Relaxed structures: Fm-3m BaS(100) on P63/mmc MoTe2(0001)

5 cells of BaS(100) on 9 of MoTe2(0001), with [001] along [1-100]; the film is strained by −0.1% and −3.9% in the plane and +1.0% along its normal. The learned potential PET-MAD placed the film on the substrate, for up to three pairs of terminations. DFT then relaxed up to 6 Å on each side of the interface, with the rest of the substrate held and the rest of the film rigid, and the same atoms of each slab alone.

The strained slab of Fm-3m BaS(100) alone (30 Ba and 30 S atoms), relaxed in r2SCAN+rVV10:
60
Lattice="0 6.1415 0 -15.9562 -3.0708 0 0 0 30.24" pbc="T T F"
Ba -15.915 -2.589 7.109
S -15.914 0.484 7.123
Ba -12.726 0.482 7.109
S -9.532 0.485 7.125
Ba -6.344 0.483 7.11
S -3.15 0.485 7.123
S -12.722 3.554 7.125
Ba -9.533 3.553 7.109
S -6.339 3.556 7.124
Ba -3.153 3.553 7.104
S -15.919 -2.585 10.273
Ba -15.92 0.484 10.279
S -12.73 0.485 10.273
Ba -9.538 0.484 10.279
S -6.348 0.486 10.273
Ba -3.155 0.485 10.276
Ba -12.727 3.554 10.28
S -9.538 3.557 10.272
Ba -6.344 3.554 10.28
S -3.156 3.557 10.272
Ba -15.921 -2.588 13.51
S -15.921 0.483 13.51
Ba -12.729 0.483 13.51
S -9.538 0.483 13.51
Ba -6.347 0.483 13.51
S -3.155 0.483 13.51
S -12.729 3.554 13.51
Ba -9.538 3.554 13.51
S -6.347 3.554 13.51
Ba -3.155 3.554 13.51
S -15.921 -2.588 16.734
Ba -15.921 0.483 16.734
S -12.729 0.483 16.734
Ba -9.538 0.483 16.734
S -6.347 0.483 16.734
Ba -3.155 0.483 16.734
Ba -12.729 3.554 16.734
S -9.538 3.554 16.734
Ba -6.347 3.554 16.734
S -3.155 3.554 16.734
Ba -15.915 -2.586 19.962
S -15.92 0.487 19.971
Ba -12.724 0.485 19.962
S -9.537 0.488 19.971
Ba -6.341 0.485 19.962
S -3.155 0.488 19.971
S -12.728 3.558 19.971
Ba -9.532 3.556 19.962
S -6.346 3.558 19.971
Ba -3.15 3.556 19.962
S -15.915 -2.588 23.117
Ba -15.916 0.481 23.136
S -12.724 0.483 23.117
Ba -9.533 0.481 23.136
S -6.342 0.483 23.117
Ba -3.151 0.481 23.136
Ba -12.725 3.552 23.136
S -9.533 3.554 23.117
Ba -6.342 3.552 23.136
S -3.15 3.554 23.117
